Relaxed point defects in LiTlMgGeSe4 (I-4)

Each is one defect in a periodic cell, named by the atoms that it adds and removes. Nearby atoms may have rearranged, and its site needn't be the most stable one. Unless it was free, the lattice is the bulk crystal's, which may come from another functional.

One Se vacancy (Ge6Li6Mg6Se23Tl6, charge +2), relaxed in r2SCAN:
47
Lattice="-6.936 0 8.7317 -6.936 0 -8.7317 -3.468 -10.404 -4.3659" pbc="T T T"
Se -8.427 -4.814 -9.534
Tl -7.143 -10.222 -6.935
Tl -6.692 -3.692 -6.759
Tl -13.848 -10.368 -6.528
Ge -10.742 -6.48 -5.995
Se -4.955 -8.304 -5.327
Se -4.939 -1.332 -5.217
Mg -7.477 -0.763 -5.231
Se -11.792 -8.286 -5.098
Se -8.912 -5.453 -5.134
Mg -13.987 -6.989 -4.366
Mg -6.908 -6.986 -4.256
Li -10.479 -3.454 -4.109
Se -15.316 -9.048 -3.567
Se -5.588 -4.86 -3.6
Se -8.284 -9.021 -3.456
Se -12.612 -5.042 -3.294
Se -8.39 -2.142 -3.258
Tl -3.492 -6.901 -2.366
Ge -13.969 -3.45 -2.145
Ge -6.836 -3.51 -2.125
Ge -6.948 -10.313 -2.029
Tl -10.182 -6.968 -2.009
Se -12.55 -9.039 -0.903
Li -13.338 -6.511 -0.875
Se -12.465 -2.129 -0.904
Se -5.357 -2.116 -0.903
Se -5.471 -9.012 -0.727
Se -8.164 -4.839 -0.703
Mg -10.287 -3.423 -0.128
Li -6.823 -0.154 0.054
Li -6.928 -6.998 0.199
Mg -3.365 -3.351 0.197
Se -11.613 -5.502 0.723
Se -9.044 -1.367 0.839
Se -9.072 -8.397 0.861
Se -4.778 -5.498 0.947
Se -1.938 -1.351 1.212
Ge -10.416 -6.959 2.149
Ge -10.474 -0.005 2.135
Tl -6.985 -3.404 2.166
Se -9.015 -5.586 3.455
Se -4.892 -1.342 3.575
Li -10.452 -10.403 4.181
Li -10.409 -3.457 4.349
Mg -6.997 -0.006 4.341
Se -8.374 -2.014 5.267

One Se vacancy (Ge6Li6Mg6Se23Tl6, charge +1, atomic moments summing to 0.6 μB), relaxed in r2SCAN:
47
Lattice="-6.936 0 8.7317 -6.936 0 -8.7317 -3.468 -10.404 -4.3659" pbc="T T T"
Se -8.366 -4.803 -9.491
Tl -7.276 -10.106 -6.914
Tl -6.735 -3.759 -6.678
Tl -13.851 -10.369 -6.544
Ge -11.065 -6.194 -5.716
Se -4.94 -8.31 -5.337
Mg -7.455 -0.751 -5.272
Se -11.831 -8.346 -5.151
Se -8.879 -5.512 -5.173
Se -4.926 -1.342 -5.2
Mg -13.963 -7.082 -4.35
Mg -6.898 -6.958 -4.302
Li -10.319 -3.472 -4.163
Se -15.384 -9.064 -3.495
Se -8.266 -9.037 -3.511
Se -5.508 -4.89 -3.53
Se -12.636 -4.949 -3.427
Se -8.324 -2.096 -3.281
Tl -3.482 -6.887 -2.166
Ge -6.967 -10.339 -2.055
Tl -10.202 -6.969 -2.135
Ge -6.802 -3.492 -2.141
Ge -13.948 -3.412 -2.124
Se -12.562 -9.02 -0.891
Li -13.294 -6.495 -0.879
Se -12.441 -2.108 -0.866
Se -5.366 -2.088 -0.873
Se -8.206 -4.824 -0.786
Se -5.506 -9.036 -0.737
Mg -10.298 -3.419 -0.08
Li -6.895 -0.087 -0.002
Li -6.915 -6.945 0.184
Mg -3.4 -3.419 0.186
Se -11.611 -5.512 0.745
Se -9.075 -8.405 0.817
Se -4.688 -5.624 0.792
Se -9.03 -1.398 0.904
Se -1.947 -1.385 1.207
Ge -10.388 -6.975 2.146
Tl -6.872 -3.522 2.07
Ge -10.476 -0.009 2.148
Se -8.96 -5.62 3.442
Se -4.902 -1.369 3.552
Li -10.356 -3.463 4.35
Mg -7.02 -0.029 4.339
Se -8.425 -1.954 5.385
Li -6.999 -0.017 8.538

One Mg vacancy (Ge6Li6Mg5Se24Tl6, charge -2), relaxed in r2SCAN:
47
Lattice="-6.936 0 8.7317 -6.936 0 -8.7317 -3.468 -10.404 -4.3659" pbc="T T T"
Se -8.349 -4.783 -9.555
Li -6.943 -6.925 -8.66
Li -6.934 -0.012 -8.651
Se -9.033 -8.265 -7.931
Tl -13.592 -10.399 -6.78
Tl -7.098 -10.399 -6.715
Ge -10.331 -6.909 -6.584
Tl -6.915 -3.249 -6.377
Se -4.911 -8.329 -5.252
Se -11.796 -8.238 -5.249
Se -8.993 -5.534 -5.209
Se -4.756 -1.363 -5.137
Mg -13.882 -6.961 -4.361
Mg -6.936 -6.934 -4.391
Li -3.483 -3.5 -4.369
Li -10.423 -3.466 -4.303
Se -8.336 -9.02 -3.631
Se -8.287 -2.193 -3.607
Se -15.188 -9.032 -3.487
Se -12.538 -4.899 -3.471
Se -5.555 -4.984 -3.375
Tl -10.332 -6.944 -2.253
Ge -6.987 -10.336 -2.186
Ge -13.878 -3.455 -2.161
Ge -7.011 -3.523 -2.207
Tl -3.414 -7.147 -1.98
Se -12.403 -9.03 -0.935
Se -12.416 -2.062 -0.945
Se -5.572 -2.142 -0.91
Se -5.654 -9.013 -0.845
Se -8.376 -4.848 -0.776
Li -6.956 -0.003 -0.134
Mg -10.422 -10.395 0.048
Li -6.948 -6.953 -0.023
Mg -10.433 -3.454 0.022
Mg -3.49 -3.435 -0.025
Se -9.015 -1.405 0.793
Se -9.054 -8.354 0.908
Se -11.794 -5.485 0.946
Se -4.809 -5.497 0.864
Se -2.161 -1.394 0.891
Tl -6.924 -3.456 2.122
Ge -10.426 -6.946 2.203
Ge -10.37 -0.07 2.205
Se -8.98 -5.597 3.488
Se -4.949 -1.34 3.46
Se -8.301 -2.072 5.234

One Mg vacancy (Ge6Li6Mg5Se24Tl6, charge -1, atomic moments summing to 0.7 μB), relaxed in r2SCAN:
47
Lattice="-6.936 0 8.7317 -6.936 0 -8.7317 -3.468 -10.404 -4.3659" pbc="T T T"
Se -8.365 -4.794 -9.616
Li -6.927 -6.897 -8.673
Li -6.933 -0.012 -8.707
Se -9.014 -8.271 -7.921
Ge -10.333 -6.906 -6.579
Tl -6.899 -3.209 -6.205
Se -4.927 -8.345 -5.306
Se -11.798 -8.248 -5.258
Se -8.979 -5.525 -5.227
Se -4.76 -1.326 -5.103
Mg -13.895 -6.964 -4.368
Mg -6.923 -6.938 -4.415
Li -3.473 -3.504 -4.374
Li -10.43 -3.471 -4.313
Se -8.307 -9.027 -3.638
Se -8.292 -2.193 -3.584
Se -15.236 -9.005 -3.457
Se -12.536 -4.905 -3.498
Se -5.542 -4.994 -3.378
Tl -10.105 -0.002 -2.404
Tl -3.645 0 -2.339
Ge -6.972 -10.364 -2.205
Tl -10.325 -6.947 -2.232
Ge -13.881 -3.453 -2.206
Ge -6.996 -3.539 -2.191
Tl -3.407 -7.21 -1.821
Se -12.408 -9.014 -0.951
Se -12.417 -2.059 -0.988
Se -5.566 -2.139 -0.903
Se -5.659 -9.04 -0.819
Se -8.375 -4.845 -0.769
Li -6.954 -0.006 -0.108
Mg -10.418 -10.387 0.017
Li -6.959 -6.945 -0.031
Mg -10.445 -3.45 0.001
Mg -3.477 -3.434 -0.027
Se -9.049 -1.392 0.789
Se -9.051 -8.343 0.879
Se -4.804 -5.506 0.856
Se -2.106 -1.424 0.912
Se -11.815 -5.45 0.958
Tl -6.944 -3.468 2.139
Ge -10.435 -6.941 2.177
Ge -10.383 -0.043 2.201
Se -4.943 -1.349 3.435
Se -8.999 -5.607 3.483
Se -8.31 -2.053 5.211

One Tl vacancy (Ge6Li6Mg6Se24Tl5, charge -1), relaxed in r2SCAN:
47
Lattice="-6.936 0 8.7317 -6.936 0 -8.7317 -3.468 -10.404 -4.3659" pbc="T T T"
Li -10.426 -10.346 -13.015
Se -8.444 -4.896 -9.709
Mg -10.375 -10.341 -8.799
Li -7.037 -6.968 -8.767
Se -9.059 -8.386 -7.705
Tl -13.824 -10.367 -6.602
Tl -6.91 -3.494 -6.545
Ge -10.422 -6.939 -6.444
Se -4.886 -8.306 -5.369
Se -8.958 -5.602 -5.155
Se -4.87 -1.363 -5.231
Se -11.869 -8.26 -5.116
Li -10.399 -10.402 -4.392
Li -10.385 -3.471 -4.357
Mg -6.856 -6.959 -4.331
Mg -13.982 -6.909 -4.291
Li -3.47 -3.55 -4.305
Se -8.231 -2.052 -3.568
Se -8.252 -9.021 -3.52
Se -12.538 -4.869 -3.504
Se -15.344 -8.907 -3.363
Se -5.487 -4.976 -3.379
Ge -13.912 -10.372 -2.21
Ge -6.884 -10.389 -2.166
Tl -10.36 -6.934 -2.225
Ge -13.917 -3.491 -2.17
Ge -6.911 -3.499 -2.226
Tl -3.441 -0.029 -2.207
Se -5.419 -8.964 -1.001
Se -12.47 -9.048 -0.892
Se -8.371 -4.782 -0.885
Se -12.49 -2.082 -0.912
Se -5.53 -2.126 -0.89
Li -6.845 -6.895 -0.059
Mg -10.411 -10.381 0.006
Mg -3.488 -3.525 -0.041
Mg -10.432 -3.44 -0.021
Se -9.018 -8.321 0.78
Se -11.78 -5.534 0.759
Se -9.082 -1.38 0.831
Se -2.116 -1.459 0.88
Se -4.832 -5.489 1.015
Ge -10.404 -6.926 2.088
Tl -6.905 -3.429 2.239
Se -8.996 -5.548 3.366
Se -4.846 -1.313 3.546
Se -8.286 -2.069 5.189

One Ge vacancy (Ge5Li6Mg6Se24Tl6, charge -4), relaxed in r2SCAN:
47
Lattice="-6.936 0 8.7317 -6.936 0 -8.7317 -3.468 -10.404 -4.3659" pbc="T T T"
Se -8.289 -4.736 -9.455
Mg -10.247 -10.375 -8.778
Li -7.043 -7.093 -8.654
Se -9.105 -8.36 -7.938
Tl -7.114 -10.164 -6.754
Tl -13.6 -10.219 -6.38
Tl -7.1 -3.657 -6.388
Se -4.918 -8.267 -5.233
Se -4.801 -1.503 -5.209
Se -11.922 -8.216 -5.085
Se -8.915 -5.594 -5.119
Li -10.554 -10.218 -4.374
Li -10.283 -3.586 -4.392
Mg -13.959 -7.094 -4.279
Mg -6.897 -6.769 -4.315
Se -8.187 -9.013 -3.599
Se -12.638 -4.882 -3.577
Se -8.257 -1.974 -3.549
Se -5.425 -4.821 -3.353
Se -15.411 -9.059 -3.304
Tl -10.362 -6.899 -2.72
Ge -13.865 -3.471 -2.168
Ge -6.933 -3.401 -2.208
Tl -3.422 -6.933 -1.638
Se -8.428 -4.78 -0.973
Se -12.37 -2.07 -0.998
Se -12.401 -9.071 -0.928
Se -5.598 -1.921 -0.934
Se -5.58 -9.131 -0.82
Mg -3.616 -3.444 -0.099
Li -6.853 -6.812 0.026
Mg -10.445 -3.471 0.027
Li -0.058 -0.083 -0.017
Se -4.814 -5.468 0.688
Se -9.03 -8.423 0.909
Se -11.776 -5.55 0.875
Se -9.044 -1.473 0.92
Se -2.128 -1.497 0.907
Tl -6.748 -3.664 1.893
Ge -10.405 -6.977 2.169
Ge -10.417 -0.051 2.215
Ge -3.487 -0.038 2.167
Se -8.934 -5.614 3.402
Se -4.956 -1.419 3.406
Li -10.283 -3.519 4.363
Mg -6.935 -0.05 4.363
Se -8.333 -2.016 5.35

One Ge vacancy (Ge5Li6Mg6Se24Tl6, charge -3, atomic moments summing to 0.6 μB), relaxed in r2SCAN:
47
Lattice="-6.936 0 8.7317 -6.936 0 -8.7317 -3.468 -10.404 -4.3659" pbc="T T T"
Se -8.275 -4.743 -9.483
Mg -10.3 -10.386 -8.789
Li -7.053 -7.071 -8.672
Se -9.155 -8.347 -7.947
Tl -7.15 -10.167 -6.741
Tl -7.134 -3.657 -6.389
Tl -13.572 -10.215 -6.314
Se -4.947 -8.274 -5.256
Se -4.853 -1.493 -5.251
Se -11.818 -8.187 -5.091
Se -9.004 -5.592 -5.131
Li -10.518 -10.26 -4.355
Li -10.336 -3.543 -4.368
Mg -13.898 -7.057 -4.304
Mg -6.957 -6.813 -4.342
Se -8.225 -9.021 -3.586
Se -12.616 -4.848 -3.576
Se -8.279 -1.988 -3.515
Se -15.34 -9.052 -3.38
Se -5.49 -4.848 -3.419
Tl -10.383 -6.913 -2.575
Ge -13.86 -3.442 -2.173
Ge -6.929 -3.422 -2.201
Tl -3.43 -6.925 -1.769
Se -12.363 -2.062 -0.979
Se -12.434 -9.074 -0.909
Se -8.39 -4.801 -0.938
Se -5.55 -1.977 -0.937
Se -5.59 -9.122 -0.811
Mg -3.554 -3.448 -0.077
Li -6.831 -6.832 0.044
Mg -10.431 -3.482 0.022
Li -0.041 -0.052 -0.043
Se -4.736 -5.512 0.683
Se -9.026 -8.419 0.917
Se -11.778 -5.542 0.878
Se -9.028 -1.484 0.927
Se -2.106 -1.467 0.904
Tl -6.719 -3.685 1.927
Ge -10.41 -6.974 2.172
Ge -10.417 -0.058 2.205
Ge -3.488 -0.03 2.17
Se -8.937 -5.618 3.421
Se -4.957 -1.412 3.402
Li -10.299 -3.511 4.36
Mg -6.937 -0.033 4.366
Se -8.345 -1.989 5.361

One interstitial Se atom (Ge6Li6Mg6Se25Tl6, charge -2), relaxed in r2SCAN:
49
Lattice="-6.936 0 8.7317 -6.936 0 -8.7317 -3.468 -10.404 -4.3659" pbc="T T T"
Se -8.356 -5.023 -9.868
Mg -10.508 -10.328 -9.067
Li -6.958 -6.891 -8.652
Se -9.055 -8.417 -7.92
Se -7.782 -0.14 -7.166
Ge -10.396 -7.013 -6.577
Tl -7.02 -3.139 -6.647
Tl -6.998 -10.328 -6.499
Se -4.945 -8.1 -5.306
Se -8.933 -5.657 -5.304
Se -11.743 -8.29 -5.123
Se -4.727 -1.272 -5.109
Li -10.368 -3.323 -4.544
Mg -13.83 -6.811 -4.403
Mg -6.977 -6.961 -4.278
Se -12.41 -4.812 -3.568
Se -8.245 -2.016 -3.573
Se -8.08 -9.228 -3.509
Se -15.071 -8.886 -3.523
Se -5.531 -4.909 -3.51
Tl -10.29 -6.959 -2.385
Ge -6.923 -3.456 -2.29
Ge -13.801 -10.358 -2.167
Tl -3.747 -7.419 -2.211
Ge -13.845 -3.492 -2.213
Tl -10.282 -0.022 -2.143
Se -8.379 -4.781 -0.982
Se -5.483 -2.168 -0.971
Se -12.428 -8.904 -0.912
Se -12.471 -2.131 -0.868
Se -5.87 -8.926 -0.351
Mg -3.584 -3.846 -0.326
Mg -10.333 -3.376 -0.026
Li -6.857 -0.052 0.046
Mg -10.576 -10.311 0.144
Li -7.234 -6.87 0.242
Se -11.732 -5.408 0.726
Se -4.934 -5.736 0.832
Se -8.934 -1.434 0.998
Se -9.161 -8.381 1.131
Se -3.155 -2.587 1.789
Ge -10.446 -6.731 2.165
Tl -6.334 -3.203 2.286
Ge -3.224 -0.146 2.36
Se -8.879 -5.404 3.324
Li -10.005 -10.004 3.784
Se -4.951 -1.054 4.025
Li -10.326 -3.472 4.337
Se -8.366 -2.034 5.375

One interstitial Se atom (Ge6Li6Mg6Se25Tl6, charge -1, atomic moments summing to 0.6 μB), relaxed in r2SCAN:
49
Lattice="-6.936 0 8.7317 -6.936 0 -8.7317 -3.468 -10.404 -4.3659" pbc="T T T"
Se -8.35 -5.007 -9.848
Mg -10.527 -10.353 -9.073
Li -6.97 -6.915 -8.664
Se -9.086 -8.412 -7.927
Se -7.883 -0.24 -7.206
Se -9.8 -2.407 -7.06
Ge -10.401 -7.008 -6.563
Tl -6.998 -10.328 -6.529
Tl -6.801 -3.332 -6.529
Se -8.934 -5.645 -5.303
Se -4.936 -8.12 -5.245
Se -11.763 -8.291 -5.124
Se -4.736 -1.273 -5.074
Li -10.302 -3.339 -4.643
Mg -6.966 -6.923 -4.263
Mg -13.84 -6.845 -4.349
Se -12.416 -4.804 -3.588
Se -8.242 -2.029 -3.557
Se -8.128 -9.16 -3.528
Se -15.131 -8.932 -3.515
Se -5.515 -4.877 -3.493
Tl -10.309 -6.935 -2.368
Ge -13.829 -10.376 -2.164
Tl -3.677 -7.272 -2.183
Ge -13.838 -3.494 -2.222
Ge -6.91 -3.442 -2.245
Tl -10.273 -0.035 -2.145
Se -8.363 -4.79 -0.961
Se -12.444 -8.914 -0.937
Se -5.488 -2.148 -0.909
Se -12.494 -2.145 -0.84
Se -5.847 -8.855 -0.382
Mg -3.565 -3.803 -0.318
Mg -10.349 -3.408 -0.053
Li -6.889 -0.044 0.048
Mg -10.565 -10.313 0.089
Li -7.22 -6.823 0.312
Se -11.719 -5.468 0.727
Se -4.914 -5.647 0.896
Se -8.978 -1.435 0.962
Se -9.148 -8.426 1.133
Ge -10.445 -6.792 2.183
Tl -6.594 -3.28 2.296
Ge -3.322 -0.001 2.381
Se -8.891 -5.456 3.35
Li -10.026 -10.043 3.728
Se -4.957 -1.108 3.881
Li -10.304 -3.477 4.338
Se -8.337 -2.037 5.332

One interstitial Se atom (Ge6Li6Mg6Se25Tl6, charge -3, atomic moments summing to 0.6 μB), loosely relaxed in r2SCAN:
49
Lattice="-6.936 0 8.7317 -6.936 0 -8.7317 -3.468 -10.404 -4.3659" pbc="T T T"
Se -8.3 -5.081 -9.872
Mg -10.514 -10.317 -9.048
Li -6.917 -6.922 -8.656
Se -9.014 -8.436 -7.899
Se -7.688 -0.111 -7.144
Tl -7.084 -3.098 -6.672
Ge -10.377 -7.009 -6.598
Tl -7.017 -10.324 -6.359
Se -4.929 -8.097 -5.299
Se -8.945 -5.615 -5.333
Se -11.744 -8.268 -5.144
Se -4.716 -1.278 -5.102
Li -10.379 -3.297 -4.639
Mg -13.804 -6.792 -4.397
Mg -7.011 -6.953 -4.348
Se -8.161 -9.127 -3.559
Se -5.568 -4.912 -3.554
Se -12.398 -4.801 -3.57
Se -8.286 -2.014 -3.583
Se -15.039 -8.836 -3.487
Tl -10.286 -7.005 -2.391
Ge -6.941 -3.451 -2.323
Ge -13.8 -10.358 -2.158
Tl -3.813 -7.46 -2.182
Ge -13.837 -3.501 -2.209
Tl -10.333 -0.006 -2.174
Se -8.372 -4.789 -0.993
Se -5.484 -2.192 -1.002
Se -12.403 -8.94 -0.884
Se -12.478 -2.153 -0.837
Mg -3.542 -3.885 -0.373
Se -5.814 -8.879 -0.217
Mg -10.332 -3.389 -0.036
Li -6.85 -0.026 0.028
Mg -10.611 -10.392 0.212
Li -7.196 -6.867 0.263
Se -4.915 -5.733 0.811
Se -11.746 -5.394 0.769
Se -8.943 -1.431 0.983
Se -9.183 -8.379 1.076
Se -3.168 -2.609 1.679
Ge -10.434 -6.739 2.16
Tl -6.272 -3.152 2.234
Ge -3.212 -0.109 2.382
Se -8.86 -5.402 3.308
Li -9.952 -9.99 3.84
Se -5.019 -1.124 4.105
Li -10.342 -3.487 4.299
Se -8.456 -2.078 5.468

One interstitial Li atom (Ge6Li7Mg6Se24Tl6, charge +1), relaxed in r2SCAN:
49
Lattice="-6.936 0 8.7317 -6.936 0 -8.7317 -3.468 -10.404 -4.3659" pbc="T T T"
Se -8.344 -4.795 -9.575
Mg -10.466 -10.297 -8.788
Li -6.981 -6.906 -8.711
Li -6.971 -0.01 -8.688
Se -9.096 -8.281 -7.856
Tl -6.698 -3.48 -6.689
Tl -6.947 -10.321 -6.607
Ge -10.463 -6.857 -6.572
Tl -13.893 -10.332 -6.515
Li -9.618 -2.843 -5.644
Se -8.995 -5.465 -5.311
Se -4.893 -8.254 -5.223
Se -11.84 -8.202 -5.212
Se -4.934 -1.293 -5.213
Li -10.472 -10.379 -4.438
Mg -13.903 -6.876 -4.353
Mg -6.954 -6.876 -4.392
Se -8.329 -8.98 -3.632
Se -5.573 -4.818 -3.575
Se -15.223 -8.984 -3.537
Se -12.501 -4.848 -3.487
Se -8.347 -1.983 -3.539
Li -9.965 -4.239 -3.177
Tl -3.414 -6.872 -2.29
Ge -6.93 -3.406 -2.277
Ge -13.898 -10.379 -2.169
Ge -6.988 -10.307 -2.231
Tl -10.482 -7.156 -2.173
Ge -13.851 -3.452 -2.15
Se -8.465 -4.772 -1.085
Se -5.527 -8.919 -1.017
Se -5.574 -2.06 -0.929
Se -12.52 -9.034 -0.806
Se -12.428 -2.091 -0.846
Mg -3.522 -3.449 -0.178
Mg -10.434 -10.387 0.033
Li -6.971 -6.895 -0.031
Mg -10.365 -3.418 0.101
Se -11.714 -5.549 0.782
Se -4.871 -5.448 0.834
Se -9.049 -8.341 0.855
Se -2.174 -1.469 0.939
Se -9.009 -1.401 0.969
Ge -10.399 -6.932 2.175
Tl -6.798 -3.392 2.322
Se -8.988 -5.523 3.43
Se -4.825 -1.248 3.569
Li -10.366 -3.405 4.338
Se -8.284 -2.034 5.283

One interstitial Mg atom (Ge6Li6Mg7Se24Tl6, charge +2), relaxed in r2SCAN:
49
Lattice="-6.936 0 8.7317 -6.936 0 -8.7317 -3.468 -10.404 -4.3659" pbc="T T T"
Se -8.375 -4.865 -9.554
Se -9.202 -8.505 -7.888
Tl -6.742 -3.73 -6.814
Tl -6.847 -10.375 -6.747
Ge -10.386 -6.885 -6.622
Tl -14.023 -10.336 -6.486
Mg -10.413 -10.336 -6.416
Mg -7.381 -0.576 -5.506
Se -4.967 -8.258 -5.325
Se -8.99 -5.484 -5.345
Se -4.913 -1.343 -5.258
Se -11.746 -8.321 -5.249
Li -10.595 -3.408 -4.47
Mg -13.96 -6.996 -4.427
Mg -6.979 -6.862 -4.425
Se -8.308 -9.018 -3.747
Se -15.328 -9.036 -3.56
Se -12.57 -4.975 -3.56
Se -5.572 -4.825 -3.586
Se -8.256 -1.849 -3.364
Li -10.534 -10.294 -3.062
Tl -10.317 -6.865 -2.3
Ge -7.041 -10.294 -2.24
Tl -3.527 -6.906 -2.213
Ge -13.928 -3.575 -2.237
Ge -6.888 -3.458 -2.221
Se -12.344 -9.158 -1.154
Se -12.508 -2.158 -1.002
Se -5.625 -9.046 -0.857
Se -8.316 -4.821 -0.946
Se -5.542 -1.994 -0.901
Mg -10.431 -3.513 -0.176
Li -13.871 -7.133 -0.114
Li -6.96 -6.911 0.031
Mg -3.401 -3.392 0.048
Se -11.725 -5.645 0.605
Se -9.121 -1.439 0.675
Se -9.089 -8.404 0.803
Se -4.821 -5.479 0.8
Se -1.983 -1.35 1.076
Ge -10.465 -0.08 2.05
Ge -10.443 -6.97 2.085
Tl -7.041 -3.554 2.086
Se -5.086 -1.314 3.249
Se -9.045 -5.614 3.393
Li -10.449 -10.386 4.099
Li -10.426 -3.507 4.245
Mg -6.999 -0.078 4.5
Se -8.358 -2.168 5.188

One interstitial Mg atom (Ge6Li6Mg7Se24Tl6, charge +1, atomic moments summing to 0.6 μB), relaxed in r2SCAN:
49
Lattice="-6.936 0 8.7317 -6.936 0 -8.7317 -3.468 -10.404 -4.3659" pbc="T T T"
Se -8.389 -4.862 -9.573
Se -9.221 -8.543 -7.891
Tl -6.765 -3.711 -6.659
Tl -14.042 -10.323 -6.562
Ge -10.403 -6.912 -6.631
Mg -10.371 -10.401 -6.367
Se -4.92 -8.365 -5.353
Mg -7.408 -0.462 -5.424
Se -11.77 -8.353 -5.273
Se -8.998 -5.54 -5.337
Se -4.938 -1.336 -5.254
Mg -6.926 -6.924 -4.479
Mg -13.926 -7.011 -4.423
Li -10.532 -3.375 -4.433
Se -8.337 -8.993 -3.762
Se -5.535 -4.895 -3.787
Se -12.551 -4.967 -3.561
Se -15.33 -9.019 -3.536
Se -8.317 -1.753 -3.375
Li -10.53 -10.307 -3.061
Tl -3.401 -0.027 -2.399
Ge -7.054 -10.266 -2.267
Tl -3.558 -6.834 -2.299
Tl -10.292 -6.864 -2.234
Ge -13.918 -3.58 -2.233
Ge -6.851 -3.477 -2.237
Se -12.362 -9.158 -1.145
Se -12.486 -2.171 -1.006
Se -5.664 -8.922 -0.95
Se -8.363 -4.864 -0.885
Se -5.478 -1.932 -0.763
Li -13.898 -7.127 -0.095
Mg -10.441 -3.554 -0.144
Li -6.997 -6.87 0.033
Mg -3.385 -3.353 0.06
Se -9.115 -8.372 0.727
Se -11.798 -5.636 0.699
Se -9.14 -1.444 0.681
Se -4.798 -5.485 0.774
Se -1.968 -1.342 1.124
Tl -7.004 -3.543 2.004
Ge -10.445 -6.991 2.086
Ge -10.479 -0.081 2.056
Se -5.087 -1.279 3.267
Se -8.997 -5.644 3.359
Li -10.406 -3.537 4.206
Mg -7.02 -0.068 4.516
Se -8.35 -2.177 5.18
Li -6.941 -0.028 8.519

One interstitial Tl atom (Ge6Li6Mg6Se24Tl7, charge +3), relaxed in r2SCAN:
49
Lattice="-6.936 0 8.7317 -6.936 0 -8.7317 -3.468 -10.404 -4.3659" pbc="T T T"
Tl -10.374 -7.954 -10.591
Se -8.36 -4.798 -9.606
Se -12.494 -9.249 -9.373
Li -6.905 -7.037 -8.667
Se -9.074 -8.469 -7.931
Tl -6.815 -3.417 -6.657
Ge -10.389 -6.997 -6.587
Se -8.955 -5.591 -5.369
Se -11.795 -8.379 -5.286
Se -4.884 -8.259 -5.066
Se -4.9 -1.426 -5.107
Mg -13.792 -7.057 -4.313
Mg -7.013 -6.961 -4.336
Li -10.388 -3.602 -4.345
Mg -6.97 -0.27 -4.037
Se -15.258 -9.158 -3.596
Se -5.779 -4.688 -3.64
Se -12.499 -4.965 -3.484
Se -8.304 -9.019 -3.411
Se -8.44 -2.21 -3.207
Tl -3.273 -5.348 -2.909
Ge -13.791 -3.478 -2.215
Tl -10.436 -0.038 -2.171
Tl -10.35 -6.959 -2.115
Tl -3.445 -0.019 -2.094
Ge -6.972 -3.506 -1.926
Se -12.486 -9.052 -0.933
Se -12.43 -2.18 -0.828
Se -8.271 -4.973 -0.655
Se -5.503 -2.116 -0.743
Mg -10.372 -3.565 -0.062
Li -6.934 -7.069 0.186
Mg -3.446 -3.441 0.194
Li -6.998 -0.055 0.208
Se -4.748 -5.651 0.709
Se -9.108 -8.455 0.948
Se -11.785 -5.58 0.874
Se -2.069 -1.403 0.921
Se -9.082 -1.611 1.122
Tl -6.644 -3.585 2.142
Ge -10.482 -7.016 2.189
Ge -3.495 -0.071 2.215
Ge -10.475 -0.068 2.261
Se -8.901 -5.614 3.389
Li -9.672 -2.949 3.356
Se -4.867 -1.404 3.576
Mg -6.992 -0.053 4.316
Se -8.306 -2.048 5.344
Li -7.005 -0.113 8.497

One interstitial Tl atom (Ge6Li6Mg6Se24Tl7, charge +1), relaxed in r2SCAN:
49
Lattice="-6.936 0 8.7317 -6.936 0 -8.7317 -3.468 -10.404 -4.3659" pbc="T T T"
Se -8.27 -4.79 -9.573
Li -7.061 -6.909 -8.286
Se -9.214 -8.641 -8.216
Ge -10.273 -7.12 -6.81
Tl -6.721 -3.481 -6.729
Tl -7.007 -10.219 -6.536
Tl -13.696 -10.066 -6.374
Se -8.303 -6.093 -5.989
Tl -10.095 -3.691 -5.637
Se -4.881 -1.362 -5.366
Se -4.71 -8.332 -5.229
Se -11.658 -8.089 -5.159
Mg -7.135 -0.204 -4.629
Li -10.405 -10.377 -4.422
Mg -13.792 -6.767 -4.355
Li -17.252 -10.384 -4.324
Li -3.454 -3.373 -4.331
Mg -6.724 -7.085 -4.229
Se -8.358 -8.97 -3.582
Se -15.099 -8.922 -3.615
Se -5.574 -4.85 -3.522
Se -12.431 -4.729 -3.473
Se -8.415 -2.088 -3.42
Li -11.051 -2.396 -3.14
Ge -13.834 -10.314 -2.182
Ge -7.074 -10.341 -2.2
Tl -3.328 -6.932 -2.246
Ge -6.945 -3.487 -2.186
Ge -13.87 -3.396 -2.162
Tl -10.369 -6.89 -2.099
Se -5.574 -9.004 -1.007
Se -5.518 -2.067 -0.966
Se -12.343 -2.053 -0.908
Se -12.536 -8.888 -0.825
Se -8.283 -4.797 -0.771
Mg -3.438 -3.414 -0.275
Li -6.861 -6.905 0.002
Mg -10.3 -3.406 0.137
Mg -10.545 -10.202 0.163
Se -11.651 -5.517 0.829
Se -4.681 -5.542 0.757
Se -8.961 -8.265 0.903
Se -2.199 -1.394 0.914
Se -8.958 -1.321 0.916
Tl -6.833 -3.423 2.086
Ge -10.298 -6.861 2.23
Se -8.932 -5.44 3.52
Se -5.1 -1.136 3.559
Se -8.346 -1.947 5.365
